Relaxed crystal structures

FeIn2AlO6 (P-6m2), relaxed in HSE06:
{"group": "P-6m2", "cell": {"a": 3.293, "c": 12.017}, "sites": [["In", "2g", 0, 0, 0.2565], ["Fe", "1c", "1/3", "2/3", 0], ["Al", "1f", "2/3", "1/3", 0.5], ["O", "1a", 0, 0, 0], ["O", "1b", 0, 0, 0.5], ["O", "2h", "1/3", "2/3", 0.1678], ["O", "2i", "2/3", "1/3", 0.3446]]}

FeIn2AlO6 (Pmmn), relaxed in r2SCAN+U:
{"group": "Pmmn", "origin": 2, "cell": {"a": 3.288, "b": 12.052, "c": 5.722}, "sites": [["In", "4e", 0.25, 0.0024, 0.2476], ["Fe", "2a", 0.25, 0.25, 0.5848], ["Al", "2b", 0.25, 0.75, 0.9169], ["O", "2a", 0.25, 0.25, 0.2356], ["O", "2b", 0.25, 0.75, 0.2378], ["O", "4e", 0.25, 0.0857, 0.5846], ["O", "4e", 0.25, 0.5915, 0.918]]}

FeIn2AlO6 (Ibca), relaxed in r2SCAN+U:
{"group": "Ibca", "cell": {"a": 9.614, "b": 9.627, "c": 9.773}, "sites": [["Al", "8b", 0.25, 0.25, 0.25], ["Fe", "8c", 0.4616, 0, 0.25], ["In", "8d", 0.25, 0.4667, 0], ["In", "8e", 0, 0.25, 0.4632], ["O", "16f", 0.3845, 0.1591, 0.3744], ["O", "16f", 0.3842, 0.3866, 0.1699], ["O", "16f", 0.1675, 0.3768, 0.3756]]}
